Relaxed surfaces of CsAsS5Se (Pmn21)

Miller indices refer to the conventional cell with roughly a = 7.6 Å, b = 8.2 Å, c = 7.5 Å. A slab's termination, or an adsorbate's site, needn't be the most stable one. Unless it was free, the lattice is the bulk crystal's, which may come from another functional.

A (001) slab (4 As, 4 Cs, 20 S and 4 Se atoms), relaxed in r2SCAN+rVV10 with the first 12 atoms held:
32
Lattice="7.5299 0 0 0 8.1721 0 0 0 30.466" pbc="T T F"
S 2.073 3.622 13.336
S 5.457 3.622 13.336
S 1.993 5.683 13.258
S 5.537 5.683 13.258
S 3.765 0.163 14.391
Cs 0 0.522 14.488
As 3.765 6.213 14.695
Se 0 5.043 15.771
S 1.772 2.489 17.049
S 5.758 2.489 17.049
S 1.692 4.551 17.127
S 5.838 4.551 17.127
Se 0 5.103 8.057
S 1.778 2.556 9.383
S 5.752 2.556 9.383
S 1.702 4.622 9.373
S 5.828 4.622 9.373
Cs 3.765 7.684 10.726
S 0 0.043 10.921
As 0 2.179 10.871
Se 3.765 3.15 11.958
Cs 3.765 7.579 18.241
S 0 8.021 18.216
As 0 1.984 18.471
Se 3.765 3.074 19.63
S 2.071 3.556 20.992
S 5.459 3.556 20.992
S 2.006 5.613 20.953
S 5.524 5.613 20.953
Cs 0 0.366 21.766
S 3.765 0.099 21.879
As 3.765 6.185 22.374

A (010) slab (4 As, 4 Cs, 20 S and 4 Se atoms), relaxed in r2SCAN+rVV10 with the first 20 atoms held:
32
Lattice="7.5812 0 0 0 7.5299 0 0 0 34.6374" pbc="T T F"
Cs 0.946 3.765 12.71
S 0.849 0 13.07
S 4.639 3.765 13.396
Cs 4.736 0 13.755
As 1.152 0 15.192
S 7.296 1.772 15.722
S 7.296 5.758 15.722
Se 2.228 3.765 16.362
S 3.584 2.073 16.854
S 3.584 5.457 16.854
S 7.375 1.692 17.783
S 7.375 5.838 17.783
Se 6.019 0 18.275
S 3.506 1.993 18.916
S 3.506 5.537 18.916
As 4.943 3.765 19.446
Cs 0.946 3.765 20.882
S 0.849 0 21.242
S 4.639 3.765 21.568
Cs 4.736 0 21.927
Se 2.033 3.765 8.342
S 3.365 2.053 8.752
S 3.365 5.477 8.752
S 3.488 1.998 10.811
S 3.488 5.532 10.811
As 4.926 3.765 11.267
As 1.135 0 23.371
S 7.279 1.767 23.826
S 7.279 5.763 23.826
S 7.155 1.712 25.886
S 7.155 5.818 25.886
Se 5.824 0 26.296

A (122) slab (10 As, 10 Cs, 50 S and 10 Se atoms), relaxed in r2SCAN+rVV10 with the first 49 atoms held:
80
Lattice="11.1471 0 0 -5.156 16.0527 0 0 0 33.1439" pbc="T T F"
S 6.209 5.631 12.629
S 7.773 9.347 12.692
Cs -0.191 7.498 12.799
S 2.853 9.764 13.184
As 1.488 11.666 13.221
S -2.201 15.661 13.169
Se 5.594 11.704 13.321
S 4.312 13.52 13.354
Se 1.614 15.747 13.404
S 7.773 6.022 13.918
S 6.209 1.742 14.065
S 0.139 4.026 14.265
S 4.312 10.344 14.526
S 2.853 6.024 14.564
As 7.185 8.174 14.631
Cs -2.003 12.238 14.769
S 1.053 14.62 15.236
S 7.773 2.282 15.299
Cs 10.956 0.434 15.406
S 2.853 2.7 15.791
As 1.488 4.602 15.828
S -2.201 8.597 15.777
Se 5.594 4.639 15.928
S 4.312 6.455 15.961
Se 1.614 8.683 16.011
S 2.617 15.011 16.525
S 1.053 10.731 16.672
S 6.13 13.014 16.872
S 4.312 3.28 17.133
As 7.185 1.11 17.239
S -2.303 15.013 17.171
Cs 9.144 5.174 17.376
S 1.053 7.555 17.843
S 2.617 11.271 17.906
Cs 5.8 9.422 18.013
S 8.947 1.532 18.384
S -2.303 11.689 18.398
As -3.668 13.591 18.435
Se 0.438 13.628 18.535
Se 1.614 1.619 18.618
S -0.844 15.444 18.568
S 2.617 7.947 19.133
S 1.053 3.667 19.279
S 6.13 5.95 19.479
S -0.844 12.268 19.74
S -2.303 7.949 19.778
As 2.029 10.098 19.846
Cs 3.988 14.162 19.983
S 1.053 0.491 20.451
Se -4.06 14.062 8.021
S 0.813 0.135 8.542
S 6.199 13.033 9.764
S 2.217 0.504 10.01
Cs -0.207 14.232 10.511
Se 6.693 6.777 10.799
S -3.535 13.289 11.245
S 6.216 8.841 11.428
S 0.028 11.037 11.787
S 2.895 13.065 11.912
As -3.904 15.492 11.886
Cs 3.302 3.191 12.479
S 2.588 4.148 20.571
Cs 5.856 2.336 20.749
S 3.892 10.425 20.853
S 8.777 4.646 20.999
As 7.48 6.554 21.038
Se 0.399 6.525 21.19
S -0.855 8.371 21.181
S 2.623 0.802 21.744
S 1.037 15.036 21.692
S -0.892 5.131 22.346
S 8.872 0.777 22.384
Cs 3.983 6.995 22.392
As 2.108 2.977 22.556
S 3.971 3.562 23.409
S 3.395 13.455 23.423
As 2.166 15.439 23.468
Se -4.828 15.165 23.733
S 10.363 1.022 23.789
S 4.897 13.829 24.781

A (120) slab (6 As, 6 Cs, 30 S and 6 Se atoms), relaxed in r2SCAN+rVV10 with the first 28 atoms held:
48
Lattice="7.5812 0 0 0 17.1343 0 0 0 31.3807" pbc="T T F"
S 7.296 10.492 12.544
Cs 0.946 16.795 12.538
As 1.152 12.302 12.923
S 4.639 16.468 13.14
S 3.584 9.688 13.396
S 3.506 5.66 13.556
S 7.296 13.607 14.234
S 7.375 9.579 14.394
S 0.849 2.798 14.649
As 4.943 6.964 14.866
S 3.506 8.774 15.246
Cs 4.736 2.472 15.252
S 3.584 13.331 15.373
Se 6.019 10.832 15.633
Se 2.228 15.053 15.747
S 7.375 12.554 16.008
Cs 0.946 6.279 16.129
S 7.296 17.111 16.135
As 1.152 1.786 16.514
S 4.639 5.952 16.731
S 3.584 16.306 16.987
S 3.506 12.278 17.147
S 7.296 3.091 17.825
S 7.375 16.197 17.985
S 0.849 9.417 18.241
As 4.943 13.582 18.458
Cs 4.736 9.09 18.843
S 3.506 15.392 18.837
S 3.41 0.215 8.25
Se 2.075 1.899 8.745
S 3.394 3.16 9.987
S 3.49 16.237 9.988
S 0.849 13.402 11.118
As 4.931 0.386 11.289
Cs 4.736 13.095 11.747
S 3.495 2.143 11.779
S 3.624 6.675 11.766
Se 2.311 8.433 12.085
Se 6.101 0.318 19.296
S 7.415 2.076 19.615
S 7.286 6.608 19.602
Cs 0.945 12.789 19.634
As 1.141 8.364 20.092
S 4.639 12.483 20.263
S 7.184 5.591 21.393
S 7.28 9.648 21.392
Se 5.866 6.851 22.636
S 7.2 8.535 23.131

A (321) slab (10 As, 10 Cs, 50 S and 10 Se atoms), relaxed in r2SCAN+rVV10 with the first 36 atoms held:
80
Lattice="13.452 0 0 3.5805 16.8481 0 0 0 29.9156" pbc="T T F"
S 13.38 13.195 12.775
Cs 9.687 14.446 12.949
S 11.595 9.712 13.024
Se 7.438 4.754 13.079
As 15.136 10.342 13.226
S 4.175 5.537 13.259
As 8.307 10.445 13.311
S 2.514 1.859 13.492
Cs 13.988 6.663 13.475
S 10.359 6.085 13.708
Se 14.792 14.353 14.042
S 12.323 3.361 14.133
S 10.431 11.03 14.106
S 7.189 11.985 14.297
S 4.736 15.134 14.365
S 3.163 11.578 14.556
S 9.107 7.28 14.833
Cs 5.415 8.531 15.008
S 7.322 3.798 15.083
Se 6.746 15.688 15.137
As 10.863 4.427 15.284
S 16.935 16.47 15.317
As 4.035 4.531 15.369
Cs 9.716 0.749 15.534
S 15.274 12.792 15.551
S 6.087 0.17 15.767
Se 10.519 8.439 16.101
S 6.158 5.115 16.165
S 11.631 14.294 16.191
S 2.917 6.071 16.356
S 13.915 9.219 16.423
S 12.343 5.663 16.614
S 4.835 1.366 16.891
Cs 1.142 2.617 17.066
S 6.63 14.731 17.141
Se 2.473 9.773 17.195
S 13.762 16.696 7.534
Se 12.247 0.107 8.295
S 9.006 0.799 8.941
S 1.805 1.054 9.493
Cs 5.423 1.398 9.685
S 15.8 15.536 9.995
S 9.646 10.072 10.225
S 7.273 15.082 10.157
S 0.653 2.329 10.639
As 12.604 16.146 10.757
Se 11.678 10.56 10.976
As 5.744 16.22 11.117
Cs 10.455 3.167 11.245
S 8.437 11.437 11.192
S 14.776 16.532 11.478
S 14.613 12.009 11.619
Cs 4.852 12.475 11.6
Se 2.101 3.404 11.941
S 8.022 0.641 12.107
S 3.16 9.239 12.146
S 5.441 4.233 12.257
S 3.677 0.508 12.475
S 12.641 10.555 17.352
As 10.22 15.372 17.38
As 3.351 15.527 17.458
S 11.012 6.884 17.606
Cs 8.975 11.664 17.635
S 7.397 8.483 17.884
S 5.392 11.065 17.918
Se 6.196 2.504 18.227
S 5.497 16.052 18.247
S 12.089 0.293 18.274
S 11.703 16.629 18.651
Cs 13.968 13.6 18.974
S 4.262 12.306 19.127
S 2.285 8.958 19.262
As 6.01 9.261 19.314
As 12.431 9.822 19.596
S 6.771 0.945 19.688
S 11.449 11.607 20.204
S 14.619 10.341 20.282
Se 5.77 13.289 20.417
S 7.556 10.403 20.643
S 6.32 11.613 21.752

A (321) slab (16 As, 16 Cs, 80 S and 16 Se atoms), relaxed in r2SCAN+rVV10 with the first 34 atoms held:
128
Lattice="13.452 0 0 3.5805 16.8481 0 0 0 36.0907" pbc="T T F"
Se 10.519 8.439 16.101
S 6.158 5.115 16.165
S 11.631 14.294 16.191
S 2.917 6.071 16.356
S 13.915 9.219 16.423
S 12.343 5.663 16.614
S 4.835 1.366 16.891
Cs 1.142 2.617 17.066
S 6.63 14.731 17.141
Se 2.473 9.773 17.195
As 10.171 15.361 17.343
S 12.662 10.556 17.376
As 3.343 15.464 17.427
S 11.002 6.878 17.609
Cs 9.024 11.682 17.592
S 5.395 11.103 17.825
Se 6.247 2.524 18.159
S 7.359 8.38 18.25
S 5.466 16.049 18.223
S 12.096 0.156 18.414
S 9.643 3.305 18.482
S 11.651 16.597 18.672
S 4.142 12.299 18.95
Cs 13.902 13.55 19.124
S 2.358 8.816 19.199
Se 11.653 3.859 19.254
S 8.39 4.641 19.434
As 5.899 9.446 19.401
As 12.522 9.549 19.486
S 6.729 0.963 19.667
Cs 4.751 5.768 19.65
S 1.122 5.189 19.883
Se 5.555 13.458 20.218
S 14.646 10.134 20.282
S 10.101 0.098 7.475
Se 12.205 0.324 8.118
S 8.985 0.975 8.978
S 1.84 1.212 9.489
S 9.504 10.649 9.695
S 15.874 15.667 9.742
S 0.659 2.826 9.983
Cs 5.375 1.364 10.163
Se 11.574 10.949 10.432
As 12.695 16.188 10.679
S 6.894 15.369 10.892
S 8.333 11.727 11.008
Cs 10.566 3.201 11.293
S 14.904 16.578 11.31
Se 1.889 4.046 11.381
S 14.584 12.073 11.526
As 5.345 16.733 11.467
Cs 4.763 12.544 11.761
S 5.379 4.478 12.149
S 8.173 0.52 12.209
S 11.542 9.652 12.228
S 2.979 9.29 12.436
S 13.358 13.398 12.52
S 3.113 1.239 12.808
As 8.313 10.308 12.879
Se 7.398 4.87 13.002
S 1.781 2.757 13.188
S 4.167 5.738 13.243
Cs 9.711 14.303 13.177
As 14.896 10.511 13.286
S 10.479 10.73 13.626
S 10.358 6.104 13.703
Cs 14.016 6.828 13.738
Se 14.742 14.551 13.834
S 7.303 11.642 14.22
S 12.212 3.29 14.282
S 4.751 15.153 14.342
S 2.86 11.741 14.654
S 9.097 7.323 14.809
S 7.249 3.836 14.961
Cs 5.416 8.596 15.177
Se 6.753 15.697 15.156
As 4.037 4.586 15.306
S 16.94 16.485 15.281
As 10.794 4.491 15.372
S 14.964 13.073 15.474
S 6.087 0.184 15.746
Cs 9.71 0.745 15.693
S 3.038 2.448 20.212
S 11.383 11.128 20.37
S 9.24 14.109 20.551
S 7.395 10.679 20.684
S 13.377 6.419 21.046
S 11.496 2.964 21.283
Cs 9.492 7.665 21.322
S 7.859 15.427 21.349
Se 11.155 14.867 21.436
As 1.662 3.546 21.456
As 8.257 3.641 21.567
S 6.073 11.884 21.701
Cs 4.009 16.772 21.665
Se 14.865 7.549 22.285
S 15.724 13.614 22.317
S 13.835 16.34 22.299
S 10.365 4.291 22.369
S 6.99 5.123 22.415
S 3.199 4.745 22.712
S 4.827 8.261 22.723
Cs 5.259 1.739 23.102
S 3.482 9.644 23.477
S 10.955 14.03 23.48
As 7.65 14.592 23.535
S 9.192 0.736 23.563
Se 6.755 8.971 23.6
Cs 13.201 10.92 23.689
S 1.923 5.981 23.762
As 14.5 14.637 23.758
S 11.634 7.775 24.024
S 9.617 10.398 24.163
S 6.385 16.159 24.239
S 9.675 15.315 24.446
Se 10.758 1.816 24.693
S 16.163 15.833 24.877
Cs 4.748 12.772 25.026
As 10.292 8.557 25.493
S 8.538 11.58 25.473
S 6.51 8.257 25.685
As 3.145 9.046 25.756
S 11.422 0.21 26.061
S 15.607 10.861 26.244
S 5.269 9.628 26.57
Se 10.095 12.558 26.703
S 11.894 9.673 26.768
S 10.727 10.861 27.971

A (021) slab (6 As, 6 Cs, 30 S and 6 Se atoms), relaxed in r2SCAN+rVV10 with the first 25 atoms held:
48
Lattice="7.5299 0 0 0 17.2244 0 0 0 30.8633" pbc="T T F"
S 2.073 9.114 12.863
S 5.457 9.114 12.863
S 1.772 5.309 13.628
S 5.758 5.309 13.628
As 0 3.792 13.843
S 3.765 17.095 13.916
Cs 0 17.18 14.279
S 1.993 10.161 14.641
S 5.537 10.161 14.641
Cs 3.765 13.348 15.157
Se 0 7.645 15.27
Se 3.765 3.4 15.384
S 0 13.604 15.428
S 1.692 6.218 15.48
S 5.838 6.218 15.48
As 3.765 9.148 15.789
S 2.073 2.44 16.46
S 5.457 2.44 16.46
S 1.772 15.86 17.224
S 5.758 15.86 17.224
As 0 14.343 17.44
S 3.765 10.422 17.513
Cs 0 10.507 17.875
S 1.993 3.488 18.238
S 5.537 3.488 18.238
Se 3.765 16.67 8.213
S 2.053 15.778 9.279
S 5.477 15.778 9.279
S 1.999 16.784 11.08
S 5.531 16.784 11.08
Cs 3.765 2.718 11.675
Se 3.765 10.025 11.787
S 0 2.912 11.906
As 3.765 15.788 12.212
Cs 3.765 6.763 18.692
Se 0 0.921 18.928
S 1.723 16.741 19.082
S 5.807 16.741 19.082
S 0 6.973 19.323
As 3.765 2.559 19.472
S 1.77 9.355 20.792
S 5.76 9.355 20.792
S 3.765 4.038 21.033
Cs 0 3.998 21.192
As 0 7.927 21.252
Se 0 12.005 21.887
S 1.709 10.69 22.364
S 5.821 10.69 22.364

A (320) slab (10 As, 10 Cs, 50 S and 10 Se atoms), relaxed in r2SCAN+rVV10 with the first 34 atoms held:
80
Lattice="7.5812 0 0 0 28.7724 0 0 0 29.3745" pbc="T T F"
S 3.584 19.808 12.467
S 7.375 18.817 12.63
S 7.296 11.798 12.876
S 0.849 14.985 12.998
As 4.943 7.581 13.127
S 3.584 10.675 13.213
Cs 4.736 14.401 13.357
S 3.506 18.01 13.479
Se 6.019 28.417 13.584
Se 2.228 21.113 13.652
S 7.296 2.748 13.757
Cs 0.946 6.357 13.879
S 7.375 10.083 14.023
As 1.152 13.177 14.109
S 4.639 5.773 14.238
S 3.506 8.96 14.359
S 3.584 1.94 14.606
S 7.375 0.95 14.768
S 7.296 22.702 15.015
S 0.849 25.889 15.137
As 4.943 18.486 15.266
S 3.584 21.58 15.352
Cs 4.736 25.305 15.495
S 3.506 0.142 15.618
Se 6.019 10.549 15.723
Se 2.228 3.245 15.791
S 7.296 13.652 15.896
Cs 0.946 17.262 16.018
S 7.375 20.987 16.162
As 1.152 24.081 16.247
S 4.639 16.678 16.377
S 3.506 19.865 16.498
S 3.584 12.845 16.745
S 7.375 11.854 16.907
S 3.358 26.585 7.896
S 7.237 18.884 8.482
S 0.95 22.079 8.909
Se 2.089 27.998 9.034
S 3.41 24.901 9.086
Cs 4.814 21.527 9.295
S 7.294 17.162 9.614
As 1.203 20.123 9.715
S 3.641 8.881 10.304
S 3.504 28.617 10.619
S 7.269 0.927 10.703
As 4.978 25.575 10.68
S 0.798 4.188 10.972
Cs 4.721 3.552 11.348
S 3.518 7.105 11.349
Se 2.316 10.24 11.449
Se 6.01 17.59 11.364
S 7.455 20.59 11.581
Cs 1.016 24.315 11.801
As 1.124 2.318 11.945
S 3.591 26.997 11.894
S 7.373 28.001 11.866
S 4.813 23.901 12.02
As 4.915 0.572 17.43
S 1.023 7.762 17.355
S 3.583 3.661 17.509
S 7.382 4.666 17.48
Cs 4.807 7.347 17.573
S 3.664 11.072 17.793
Se 6.107 21.422 17.926
Se 2.219 14.072 18.011
S 7.309 24.557 18.026
Cs 0.931 28.111 18.026
S 4.588 27.475 18.402
S 3.478 1.963 18.671
As 1.187 6.087 18.695
S 7.295 3.045 18.755
S 7.432 22.782 19.07
As 4.994 11.539 19.66
S 3.503 14.501 19.76
Cs 1.023 10.135 20.08
Se 5.879 3.664 20.34
S 7.201 6.761 20.288
S 4.74 9.583 20.466
S 3.446 12.779 20.892
S 7.149 5.078 21.478
